Relaxed surfaces of TiSc2O5 (Cmcm)

Miller indices refer to the conventional cell with roughly a = 3.9 Å, b = 10.1 Å, c = 10.3 Å. A slab's termination, or an adsorbate's site, needn't be the most stable one. Unless it was free, the lattice is the bulk crystal's, which may come from another functional.

A (110) slab (30 O, 12 Sc and 6 Ti atoms), relaxed in r2SCAN+rVV10:
48
Lattice="5.4696 0 0 0 10.0377 0 0 0 24.2994" pbc="T T F"
O 1.444 5.964 7.47
O 1.444 9.092 7.47
O 1.849 2.509 7.716
Sc 2.774 0.594 8.069
Sc 2.774 4.425 8.069
Ti 2.34 7.528 8.137
O 3.741 6.235 8.408
O 3.741 8.822 8.408
O 4.706 1.202 8.534
O 4.706 3.817 8.534
Ti 0.481 2.509 9.03
Sc 0.071 5.679 9.004
Sc 0.071 9.377 9.004
O 1.588 0.778 9.624
O 1.588 4.241 9.624
O 1.223 7.528 9.605
O 0.265 2.509 11.147
O 5.346 5.865 11.062
O 5.346 9.192 11.062
Sc 1.381 0.64 11.648
Sc 1.381 4.379 11.648
Ti 0.985 7.528 11.648
O 2.239 6.229 12.076
O 2.239 8.827 12.076
O 3.236 1.21 12.224
O 3.236 3.808 12.224
Ti 4.49 2.509 12.652
Sc 4.094 5.659 12.651
Sc 4.094 9.398 12.651
O 0.128 0.846 13.238
O 0.128 4.173 13.238
O 5.21 7.528 13.152
O 4.252 2.509 14.695
O 3.887 5.797 14.675
O 3.887 9.26 14.675
Sc 5.404 0.66 15.296
Sc 5.404 4.358 15.296
Ti 4.994 7.528 15.27
O 0.769 6.221 15.766
O 0.769 8.836 15.766
O 1.734 1.216 15.892
O 1.734 3.803 15.892
Ti 3.135 2.509 16.162
Sc 2.701 5.613 16.231
Sc 2.701 9.443 16.231
O 3.626 7.528 16.583
O 4.031 0.945 16.83
O 4.031 4.073 16.83

A (100) slab (60 O, 24 Sc and 12 Ti atoms), relaxed in r2SCAN+rVV10:
96
Lattice="10.0377 0 0 0 10.2333 0 0 0 24.5641" pbc="T T F"
O 6.231 0.422 7.343
O 8.825 0.422 7.343
O 1.213 9.811 7.343
O 3.806 9.811 7.343
O 5.987 2.929 7.429
O 9.07 2.929 7.429
O 0.968 7.304 7.429
O 4.051 7.304 7.429
Sc 0.6 1.484 7.484
Sc 4.418 1.484 7.484
O 2.509 2.489 7.518
O 7.528 7.744 7.518
Sc 5.619 8.75 7.484
Sc 9.437 8.75 7.484
Ti 7.528 1.817 7.696
Ti 2.509 8.417 7.696
Ti 2.509 3.235 9.25
Ti 7.528 6.999 9.25
Sc 5.684 3.675 9.329
Sc 9.372 3.675 9.329
O 1.202 4.581 9.293
O 3.816 4.581 9.293
O 6.221 5.653 9.293
O 8.835 5.653 9.293
Sc 0.666 6.558 9.329
Sc 4.353 6.558 9.329
O 0.761 2.014 9.374
O 4.258 2.014 9.374
O 5.78 8.22 9.374
O 9.277 8.22 9.374
O 7.528 2.342 9.476
O 2.509 7.892 9.476
Sc 0.638 1.448 11.329
Sc 4.381 1.448 11.329
O 2.509 2.651 11.271
O 5.865 3.079 11.305
O 9.191 3.079 11.305
O 0.846 7.154 11.305
O 4.172 7.154 11.305
O 7.528 7.582 11.271
Sc 5.656 8.785 11.329
Sc 9.4 8.785 11.329
O 6.231 0.498 11.382
O 8.825 0.498 11.382
Ti 7.528 1.825 11.44
Ti 2.509 8.408 11.44
O 1.212 9.735 11.382
O 3.806 9.735 11.382
Ti 2.509 3.292 13.124
Ti 7.528 6.942 13.124
Sc 5.656 3.669 13.235
Sc 9.4 3.669 13.235
O 1.212 4.619 13.182
O 3.806 4.619 13.182
O 6.231 5.615 13.182
O 8.825 5.615 13.182
Sc 0.638 6.565 13.235
Sc 4.381 6.565 13.235
O 0.846 2.038 13.259
O 4.172 2.038 13.259
O 7.528 2.465 13.293
O 2.509 7.768 13.293
O 5.865 8.196 13.259
O 9.191 8.196 13.259
O 2.509 2.775 15.088
O 7.528 7.458 15.088
Sc 0.666 1.442 15.235
Sc 4.353 1.442 15.235
O 5.78 3.103 15.19
O 9.277 3.103 15.19
O 0.761 7.13 15.19
O 4.258 7.13 15.19
Sc 5.684 8.792 15.235
Sc 9.372 8.792 15.235
O 6.221 0.536 15.271
O 8.835 0.536 15.271
Ti 7.528 1.882 15.315
Ti 2.509 8.351 15.315
O 1.202 9.697 15.271
O 3.816 9.697 15.271
Ti 2.509 3.3 16.868
Ti 7.528 6.933 16.868
O 7.528 2.627 17.046
O 2.509 7.606 17.046
O 0.968 2.188 17.135
O 4.051 2.188 17.135
Sc 5.619 3.633 17.08
Sc 9.437 3.633 17.08
Sc 0.6 6.6 17.08
Sc 4.418 6.6 17.08
O 5.987 8.046 17.135
O 9.07 8.046 17.135
O 1.213 4.694 17.221
O 3.806 4.694 17.221
O 6.231 5.539 17.221
O 8.825 5.539 17.221

A (023) slab (40 O, 16 Sc and 8 Ti atoms), relaxed in r2SCAN+rVV10:
64
Lattice="3.8656 0 0 1.9328 18.3406 0 0 0 25.8748" pbc="T T F"
O 3.866 3.208 7.455
O 1.933 9.051 7.986
O 1.933 0.63 8.211
O 3.866 6.818 8.161
O 1.933 12.94 8.237
Sc 3.866 1.562 8.354
Ti 1.933 7.336 8.487
Sc 3.866 4.649 8.744
Sc 1.933 10.887 8.758
Sc 3.866 13.465 8.78
O 1.933 5.255 9.146
O 3.866 11.301 9.192
O 3.866 15.561 9.154
Ti 3.866 17.396 9.271
O 1.933 17.767 9.493
O 3.866 2.79 10
O 1.933 7.637 10.287
O 3.866 13.332 10.793
O 1.933 10.98 10.926
O 3.866 5.155 11.145
Sc 1.933 5.736 11.189
O 3.866 17.395 11.169
Ti 3.866 11.486 11.265
Sc 3.866 15.211 11.518
Ti 3.866 3.251 11.741
Sc 1.933 17.803 11.669
Sc 1.933 8.911 11.809
O 1.933 15.628 11.932
O 3.866 9.545 11.958
O 3.866 1.399 12.185
O 1.933 3.711 12.172
O 1.933 7.066 12.841
O 3.866 11.923 13.034
O 3.866 15.279 13.703
O 1.933 17.59 13.69
O 3.866 3.361 13.943
O 1.933 9.445 13.917
Sc 3.866 10.078 14.066
Ti 1.933 15.739 14.134
Sc 3.866 1.186 14.206
Sc 1.933 3.778 14.357
Ti 1.933 7.503 14.609
O 1.933 1.594 14.706
Sc 3.866 13.254 14.686
O 1.933 13.834 14.73
O 3.866 8.009 14.948
O 1.933 5.658 15.082
O 3.866 11.353 15.588
O 1.933 16.2 15.875
O 3.866 1.223 16.382
Ti 1.933 1.593 16.604
O 1.933 3.428 16.721
O 1.933 7.688 16.683
O 3.866 13.735 16.729
Sc 1.933 5.524 17.095
Sc 3.866 8.103 17.116
Sc 1.933 14.34 17.131
Ti 3.866 11.654 17.388
Sc 1.933 17.427 17.521
O 3.866 6.049 17.638
O 1.933 0.019 17.664
O 1.933 12.172 17.714
O 3.866 9.938 17.889
O 1.933 15.781 18.42

A (011) slab (30 O, 12 Sc and 6 Ti atoms), relaxed in r2SCAN+rVV10:
48
Lattice="3.8656 0 0 0 14.3344 0 0 0 25.4602" pbc="T T F"
O 0 11.107 7.555
O 1.933 13.335 7.735
Ti 1.933 11.578 7.969
Sc 0 8.954 8.057
O 1.933 9.405 8.182
O 0 6.987 8.502
O 1.933 2.708 8.803
Sc 1.933 0.628 8.899
O 0 0.911 9.404
Sc 0 3.126 9.454
O 1.933 11.503 9.771
O 0 9.022 10.101
Ti 0 6.811 10.255
O 0 4.955 10.354
Sc 1.933 9.454 10.427
O 1.933 7.296 10.781
O 1.933 0.291 11.033
Ti 0 0.726 11.446
O 0 2.575 11.416
Sc 1.933 12.457 11.523
O 0 13.008 11.778
O 1.933 10.467 12.169
Sc 0 4.409 12.429
O 0 6.552 12.482
O 1.933 4.683 12.978
Sc 1.933 6.826 13.032
O 0 0.768 13.291
O 1.933 12.561 13.682
Sc 0 13.112 13.937
O 1.933 8.66 14.044
Ti 1.933 10.509 14.014
O 0 10.944 14.427
O 0 3.939 14.679
Sc 0 1.781 15.033
O 1.933 6.28 15.106
Ti 1.933 4.424 15.205
O 1.933 2.213 15.359
O 0 14.066 15.689
Sc 1.933 8.109 16.006
O 1.933 10.324 16.056
Sc 0 10.607 16.562
O 0 8.527 16.657
O 1.933 4.248 16.958
O 0 1.83 17.278
Sc 1.933 2.281 17.404
Ti 0 13.991 17.491
O 0 12.235 17.725
O 1.933 0.128 17.905

A (110) slab (50 O, 20 Sc and 10 Ti atoms), relaxed in r2SCAN+rVV10 with the first 32 atoms held:
80
Lattice="5.4696 0 0 0 10.0377 0 0 0 31.5319" pbc="T T F"
O 3.205 1.211 12.326
O 3.205 3.808 12.326
Sc 4.095 5.671 12.663
Sc 4.095 9.385 12.663
Ti 4.446 2.509 12.795
O 5.257 7.528 13.101
O 0.136 0.84 13.233
O 0.136 4.178 13.233
O 3.973 5.859 14.682
O 3.973 9.197 14.682
O 4.322 2.509 14.814
Ti 5.133 7.528 15.121
Sc 0.014 0.652 15.253
Sc 0.014 4.367 15.253
O 0.904 6.23 15.589
O 0.904 8.827 15.589
O 1.839 1.211 15.943
O 1.839 3.808 15.943
Sc 2.729 5.671 16.279
Sc 2.729 9.385 16.279
Ti 3.08 2.509 16.411
O 3.891 7.528 16.718
O 4.24 0.84 16.849
O 4.24 4.178 16.849
O 2.607 5.859 18.299
O 2.607 9.197 18.299
O 2.956 2.509 18.431
Ti 3.767 7.528 18.737
Sc 4.117 0.652 18.869
Sc 4.117 4.367 18.869
O 5.007 6.23 19.205
O 5.007 8.827 19.205
O 1.429 5.96 7.461
O 1.429 9.097 7.461
O 1.831 2.509 7.73
Sc 2.759 0.603 8.064
Sc 2.759 4.416 8.064
Ti 2.33 7.528 8.109
O 3.73 6.236 8.386
O 3.73 8.821 8.386
O 4.688 1.204 8.552
O 4.688 3.815 8.552
Sc 0.054 5.675 8.999
Sc 0.054 9.382 8.999
Ti 0.461 2.509 9.066
O 1.583 0.776 9.625
O 1.583 4.243 9.625
O 1.21 7.528 9.584
O 5.341 5.855 11.056
O 5.341 9.202 11.056
O 0.251 2.509 11.171
Sc 1.372 0.659 11.641
Sc 1.372 4.36 11.641
Ti 1.02 7.528 11.586
O 2.256 6.228 12.035
O 2.256 8.829 12.035
O 0.487 1.209 19.497
O 0.487 3.81 19.497
Ti 1.723 2.509 19.946
Sc 1.37 5.678 19.891
Sc 1.37 9.379 19.891
O 2.492 7.528 20.361
O 2.871 0.836 20.476
O 2.871 4.183 20.476
O 1.533 2.509 21.948
O 1.16 5.795 21.906
O 1.16 9.262 21.906
Sc 2.689 0.656 22.533
Sc 2.689 4.363 22.533
Ti 2.282 7.528 22.466
O 3.525 6.223 22.979
O 3.525 8.833 22.979
O 4.483 1.217 23.146
O 4.483 3.802 23.146
Ti 0.413 2.509 23.423
Sc 5.454 5.622 23.468
Sc 5.454 9.434 23.468
O 0.912 7.528 23.802
O 1.314 0.941 24.071
O 1.314 4.078 24.071
